Relaxed structures from a DFT study of HNMe2 adsorbed on bare Cu(100)

They can include metastable forms and reference structures, such as a clean host or a free molecule. Learned potentials proposed many of the starting structures, and made any amorphous part.

A slab (C2Cu64H7N), relaxed in r2SCAN+rVV10 with the first 32 atoms held:
74
Lattice="10.07 0 0 0 10.07 0 0 0 26" pbc="T T F"
Cu 1.259 1.259 5
Cu 3.776 1.259 5
Cu 6.294 1.259 5
Cu 8.811 1.259 5
Cu 1.259 3.776 5
Cu 3.776 3.776 5
Cu 6.294 3.776 5
Cu 8.811 3.776 5
Cu 1.259 6.294 5
Cu 3.776 6.294 5
Cu 6.294 6.294 5
Cu 8.811 6.294 5
Cu 1.259 8.811 5
Cu 3.776 8.811 5
Cu 6.294 8.811 5
Cu 8.811 8.811 5
Cu 0 0 6.78
Cu 2.518 0 6.78
Cu 5.035 0 6.78
Cu 7.553 0 6.78
Cu 0 2.518 6.78
Cu 2.518 2.518 6.78
Cu 5.035 2.518 6.78
Cu 7.553 2.518 6.78
Cu 0 5.035 6.78
Cu 2.518 5.035 6.78
Cu 5.035 5.035 6.78
Cu 7.553 5.035 6.78
Cu 0 7.553 6.78
Cu 2.518 7.553 6.78
Cu 5.035 7.553 6.78
Cu 7.553 7.553 6.78
Cu 1.277 1.243 8.601
Cu 3.758 1.242 8.601
Cu 6.292 1.264 8.566
Cu 8.814 1.264 8.566
Cu 1.256 3.777 8.567
Cu 3.78 3.777 8.567
Cu 6.297 3.781 8.572
Cu 8.808 3.781 8.572
Cu 1.254 6.295 8.566
Cu 3.782 6.295 8.566
Cu 6.298 6.29 8.573
Cu 8.808 6.29 8.573
Cu 1.275 8.828 8.597
Cu 3.76 8.828 8.597
Cu 6.293 8.805 8.566
Cu 8.813 8.805 8.567
Cu 7.554 0 10.305
Cu 5.036 2.522 10.299
Cu 7.552 2.514 10.309
Cu 10.069 2.522 10.298
Cu 2.518 2.557 10.303
Cu 0.004 5.036 10.313
Cu 2.518 5.038 10.309
Cu 5.032 5.035 10.313
Cu 7.553 5.035 10.318
Cu 0.001 7.55 10.305
Cu 2.518 7.517 10.293
Cu 5.035 7.549 10.303
Cu 7.553 7.556 10.311
Cu 5.075 10.067 10.293
Cu 10.032 10.067 10.294
Cu 2.518 0.012 10.481
N 2.514 9.928 12.575
H 2.453 8.916 12.684
H 0.426 0.032 12.793
H 4.607 9.851 12.782
H 3.884 1.378 13.031
H 1.336 1.531 13.034
C 3.756 0.311 13.219
C 1.337 0.456 13.224
H 3.735 0.134 14.3
H 1.343 0.279 14.306

A slab (C2Cu64H7N), relaxed in r2SCAN+rVV10 with the first 32 atoms held:
74
Lattice="10.07 0 0 0 10.07 0 0 0 26" pbc="T T F"
Cu 1.259 1.259 5
Cu 3.776 1.259 5
Cu 6.294 1.259 5
Cu 8.811 1.259 5
Cu 1.259 3.776 5
Cu 3.776 3.776 5
Cu 6.294 3.776 5
Cu 8.811 3.776 5
Cu 1.259 6.294 5
Cu 3.776 6.294 5
Cu 6.294 6.294 5
Cu 8.811 6.294 5
Cu 1.259 8.811 5
Cu 3.776 8.811 5
Cu 6.294 8.811 5
Cu 8.811 8.811 5
Cu 0 0 6.78
Cu 2.518 0 6.78
Cu 5.035 0 6.78
Cu 7.553 0 6.78
Cu 0 2.518 6.78
Cu 2.518 2.518 6.78
Cu 5.035 2.518 6.78
Cu 7.553 2.518 6.78
Cu 0 5.035 6.78
Cu 2.518 5.035 6.78
Cu 5.035 5.035 6.78
Cu 7.553 5.035 6.78
Cu 0 7.553 6.78
Cu 2.518 7.553 6.78
Cu 5.035 7.553 6.78
Cu 7.553 7.553 6.78
Cu 1.256 1.256 8.573
Cu 3.77 1.26 8.566
Cu 6.298 1.26 8.565
Cu 8.817 1.255 8.572
Cu 1.26 3.77 8.566
Cu 3.793 3.793 8.598
Cu 6.277 3.795 8.601
Cu 8.811 3.773 8.568
Cu 1.259 6.298 8.565
Cu 3.794 6.277 8.599
Cu 6.276 6.276 8.602
Cu 8.811 6.299 8.567
Cu 1.254 8.816 8.572
Cu 3.772 8.811 8.567
Cu 6.3 8.811 8.566
Cu 8.815 8.814 8.574
Cu 0 0 10.318
Cu 2.521 0 10.311
Cu 5.036 0.003 10.306
Cu 7.549 0 10.311
Cu 0.001 2.521 10.312
Cu 2.517 2.517 10.305
Cu 5.033 2.48 10.294
Cu 7.556 2.513 10.295
Cu 0.002 5.035 10.308
Cu 2.48 5.034 10.294
Cu 7.591 5.04 10.3
Cu 0 7.549 10.312
Cu 2.513 7.554 10.296
Cu 5.038 7.593 10.294
Cu 7.554 7.553 10.306
Cu 5.041 5.039 10.488
N 4.918 4.962 12.585
H 4.067 4.416 12.701
H 6.095 3.229 12.806
H 3.831 6.752 12.803
H 6.958 4.757 13.032
H 5.584 6.903 13.024
C 6.021 4.232 13.232
C 4.715 6.271 13.226
H 5.873 4.164 14.316
H 4.594 6.17 14.311

A slab (C2Cu64H7N), relaxed in r2SCAN+rVV10 with the first 32 atoms held:
74
Lattice="10.07 0 0 0 10.07 0 0 0 26" pbc="T T F"
Cu 1.259 1.259 5
Cu 3.776 1.259 5
Cu 6.294 1.259 5
Cu 8.811 1.259 5
Cu 1.259 3.776 5
Cu 3.776 3.776 5
Cu 6.294 3.776 5
Cu 8.811 3.776 5
Cu 1.259 6.294 5
Cu 3.776 6.294 5
Cu 6.294 6.294 5
Cu 8.811 6.294 5
Cu 1.259 8.811 5
Cu 3.776 8.811 5
Cu 6.294 8.811 5
Cu 8.811 8.811 5
Cu 0 0 6.78
Cu 2.518 0 6.78
Cu 5.035 0 6.78
Cu 7.553 0 6.78
Cu 0 2.518 6.78
Cu 2.518 2.518 6.78
Cu 5.035 2.518 6.78
Cu 7.553 2.518 6.78
Cu 0 5.035 6.78
Cu 2.518 5.035 6.78
Cu 5.035 5.035 6.78
Cu 7.553 5.035 6.78
Cu 0 7.553 6.78
Cu 2.518 7.553 6.78
Cu 5.035 7.553 6.78
Cu 7.553 7.553 6.78
Cu 1.254 1.261 8.566
Cu 3.783 1.26 8.566
Cu 6.298 1.255 8.573
Cu 8.807 1.256 8.573
Cu 1.276 3.795 8.601
Cu 3.76 3.793 8.597
Cu 6.294 3.772 8.566
Cu 8.812 3.773 8.567
Cu 1.275 6.276 8.601
Cu 3.76 6.278 8.597
Cu 6.293 6.299 8.566
Cu 8.811 6.297 8.567
Cu 1.254 8.81 8.566
Cu 3.783 8.81 8.566
Cu 6.298 8.815 8.573
Cu 8.807 8.815 8.572
Cu 0.004 0.001 10.309
Cu 2.518 0 10.305
Cu 5.032 0 10.311
Cu 7.553 0 10.318
Cu 2.521 2.478 10.293
Cu 5.039 2.518 10.303
Cu 7.553 2.521 10.313
Cu 10.067 2.517 10.3
Cu 5.071 5.035 10.293
Cu 7.55 5.035 10.309
Cu 10.032 5.034 10.303
Cu 7.552 7.549 10.313
Cu 2.521 7.592 10.293
Cu 5.038 7.552 10.305
Cu 10.066 7.554 10.298
Cu 2.506 5.035 10.48
N 2.663 5.05 12.574
H 3.671 5.146 12.682
H 2.81 2.961 12.784
H 2.42 7.13 12.792
H 1.19 3.63 13.035
H 0.951 6.173 13.032
C 2.252 3.794 13.22
C 2.025 6.206 13.223
H 2.431 3.822 14.302
H 2.201 6.206 14.305

A slab (C2Cu64H7N), relaxed in r2SCAN+rVV10 with the first 32 atoms held:
74
Lattice="10.07 0 0 0 10.07 0 0 0 26" pbc="T T F"
Cu 1.259 1.259 5
Cu 3.776 1.259 5
Cu 6.294 1.259 5
Cu 8.811 1.259 5
Cu 1.259 3.776 5
Cu 3.776 3.776 5
Cu 6.294 3.776 5
Cu 8.811 3.776 5
Cu 1.259 6.294 5
Cu 3.776 6.294 5
Cu 6.294 6.294 5
Cu 8.811 6.294 5
Cu 1.259 8.811 5
Cu 3.776 8.811 5
Cu 6.294 8.811 5
Cu 8.811 8.811 5
Cu 0 0 6.78
Cu 2.518 0 6.78
Cu 5.035 0 6.78
Cu 7.553 0 6.78
Cu 0 2.518 6.78
Cu 2.518 2.518 6.78
Cu 5.035 2.518 6.78
Cu 7.553 2.518 6.78
Cu 0 5.035 6.78
Cu 2.518 5.035 6.78
Cu 5.035 5.035 6.78
Cu 7.553 5.035 6.78
Cu 0 7.553 6.78
Cu 2.518 7.553 6.78
Cu 5.035 7.553 6.78
Cu 7.553 7.553 6.78
Cu 1.275 1.277 8.601
Cu 3.759 1.275 8.597
Cu 6.293 1.254 8.566
Cu 8.811 1.256 8.567
Cu 1.276 3.758 8.601
Cu 3.76 3.76 8.597
Cu 6.294 3.781 8.566
Cu 8.811 3.78 8.567
Cu 1.254 6.292 8.566
Cu 3.783 6.293 8.566
Cu 6.298 6.298 8.573
Cu 8.807 6.297 8.572
Cu 1.254 8.813 8.566
Cu 3.783 8.813 8.566
Cu 6.298 8.808 8.573
Cu 8.807 8.808 8.572
Cu 5.038 0.001 10.305
Cu 7.552 0.004 10.313
Cu 5.071 2.518 10.293
Cu 7.55 2.518 10.309
Cu 10.031 2.519 10.303
Cu 5.039 5.035 10.303
Cu 7.553 5.032 10.313
Cu 10.067 5.036 10.3
Cu 2.521 5.075 10.293
Cu 0.004 7.553 10.309
Cu 2.518 7.553 10.305
Cu 5.032 7.553 10.311
Cu 7.553 7.553 10.318
Cu 2.521 10.032 10.293
Cu 10.066 10.069 10.297
Cu 2.506 2.518 10.481
N 2.658 2.502 12.575
H 3.665 2.398 12.685
H 2.397 0.424 12.792
H 2.821 4.591 12.784
H 0.935 1.393 13.028
H 1.194 3.933 13.033
C 2.009 1.352 13.222
C 2.256 3.762 13.22
H 2.182 1.35 14.304
H 2.433 3.733 14.302

A slab (C2Cu64H7N), relaxed in rev-vdW-DF2 with the first 32 atoms held:
74
Lattice="10.204 0 0 0 10.204 0 0 0 26.3458" pbc="T T F"
Cu 1.276 1.276 5.066
Cu 3.826 1.276 5.066
Cu 6.378 1.276 5.066
Cu 8.928 1.276 5.066
Cu 1.276 3.826 5.066
Cu 3.826 3.826 5.066
Cu 6.378 3.826 5.066
Cu 8.928 3.826 5.066
Cu 1.276 6.378 5.066
Cu 3.826 6.378 5.066
Cu 6.378 6.378 5.066
Cu 8.928 6.378 5.066
Cu 1.276 8.928 5.066
Cu 3.826 8.928 5.066
Cu 6.378 8.928 5.066
Cu 8.928 8.928 5.066
Cu 0 0 6.87
Cu 2.551 0 6.87
Cu 5.102 0 6.87
Cu 7.653 0 6.87
Cu 0 2.551 6.87
Cu 2.551 2.551 6.87
Cu 5.102 2.551 6.87
Cu 7.653 2.551 6.87
Cu 0 5.102 6.87
Cu 2.551 5.102 6.87
Cu 5.102 5.102 6.87
Cu 7.653 5.102 6.87
Cu 0 7.653 6.87
Cu 2.551 7.653 6.87
Cu 5.102 7.653 6.87
Cu 7.653 7.653 6.87
Cu 1.296 1.259 8.711
Cu 3.807 1.259 8.711
Cu 6.377 1.282 8.674
Cu 8.93 1.282 8.674
Cu 1.272 3.828 8.676
Cu 3.83 3.828 8.676
Cu 6.381 3.832 8.682
Cu 8.926 3.831 8.682
Cu 1.27 6.378 8.675
Cu 3.832 6.379 8.675
Cu 6.381 6.374 8.683
Cu 8.925 6.374 8.683
Cu 1.294 8.947 8.707
Cu 3.809 8.947 8.708
Cu 6.377 8.921 8.674
Cu 8.929 8.921 8.674
Cu 7.653 0 10.437
Cu 7.653 2.549 10.443
Cu 0 2.554 10.432
Cu 2.551 2.593 10.435
Cu 5.103 2.555 10.431
Cu 0.003 5.102 10.446
Cu 2.551 5.106 10.442
Cu 5.099 5.103 10.446
Cu 2.551 7.618 10.425
Cu 0.001 7.651 10.438
Cu 5.101 7.651 10.438
Cu 7.653 7.656 10.445
Cu 5.143 10.201 10.418
Cu 10.164 10.201 10.418
Cu 7.653 5.102 10.452
Cu 2.551 0.018 10.624
N 2.557 10.054 12.743
H 2.593 9.031 12.831
H 0.452 10.024 12.954
H 4.659 10.17 12.958
H 1.219 1.406 13.229
H 3.783 1.496 13.227
C 1.323 0.325 13.399
C 3.753 0.41 13.4
H 1.342 0.128 14.486
H 3.746 0.216 14.488

A slab (C2Cu64H7N), relaxed in vdW-DF2 with the first 32 atoms held:
74
Lattice="10.6168 0 0 0 10.6168 0 0 0 27.4118" pbc="T T F"
Cu 1.327 1.327 5.271
Cu 3.981 1.327 5.271
Cu 6.636 1.327 5.271
Cu 9.289 1.327 5.271
Cu 1.327 3.981 5.271
Cu 3.981 3.981 5.271
Cu 6.636 3.981 5.271
Cu 9.289 3.981 5.271
Cu 1.327 6.636 5.271
Cu 3.981 6.636 5.271
Cu 6.636 6.636 5.271
Cu 9.289 6.636 5.271
Cu 1.327 9.289 5.271
Cu 3.981 9.289 5.271
Cu 6.636 9.289 5.271
Cu 9.289 9.289 5.271
Cu 0 0 7.148
Cu 2.655 0 7.148
Cu 5.308 0 7.148
Cu 7.963 0 7.148
Cu 0 2.655 7.148
Cu 2.655 2.655 7.148
Cu 5.308 2.655 7.148
Cu 7.963 2.655 7.148
Cu 0 5.308 7.148
Cu 2.655 5.308 7.148
Cu 5.308 5.308 7.148
Cu 7.963 5.308 7.148
Cu 0 7.963 7.148
Cu 2.655 7.963 7.148
Cu 5.308 7.963 7.148
Cu 7.963 7.963 7.148
Cu 6.636 1.336 9.017
Cu 9.291 1.336 9.018
Cu 1.322 3.982 9.022
Cu 3.987 3.982 9.022
Cu 6.639 3.987 9.03
Cu 9.287 3.987 9.031
Cu 1.32 6.636 9.02
Cu 3.989 6.636 9.02
Cu 6.64 6.631 9.031
Cu 9.286 6.631 9.031
Cu 6.637 9.279 9.017
Cu 9.29 9.279 9.018
Cu 1.353 1.305 9.069
Cu 3.956 1.305 9.069
Cu 1.352 9.312 9.066
Cu 3.957 9.312 9.066
Cu 7.963 0 10.846
Cu -0.001 2.658 10.842
Cu 2.655 2.705 10.845
Cu 5.311 2.658 10.841
Cu 2.655 7.913 10.833
Cu 0.001 7.96 10.847
Cu 5.308 7.959 10.846
Cu 5.364 10.613 10.816
Cu 10.563 10.613 10.817
Cu 7.963 2.652 10.853
Cu 0.003 5.309 10.856
Cu 2.655 5.31 10.853
Cu 5.306 5.309 10.856
Cu 7.963 5.308 10.862
Cu 7.963 7.965 10.854
Cu 2.655 0.028 11.064
N 2.661 10.448 13.287
H 2.66 9.43 13.364
H 0.552 10.495 13.514
H 4.77 10.49 13.507
H 1.368 1.421 13.815
H 3.96 1.419 13.808
C 1.431 0.343 13.963
C 3.894 0.341 13.958
H 1.446 0.127 15.038
H 3.882 0.127 15.034
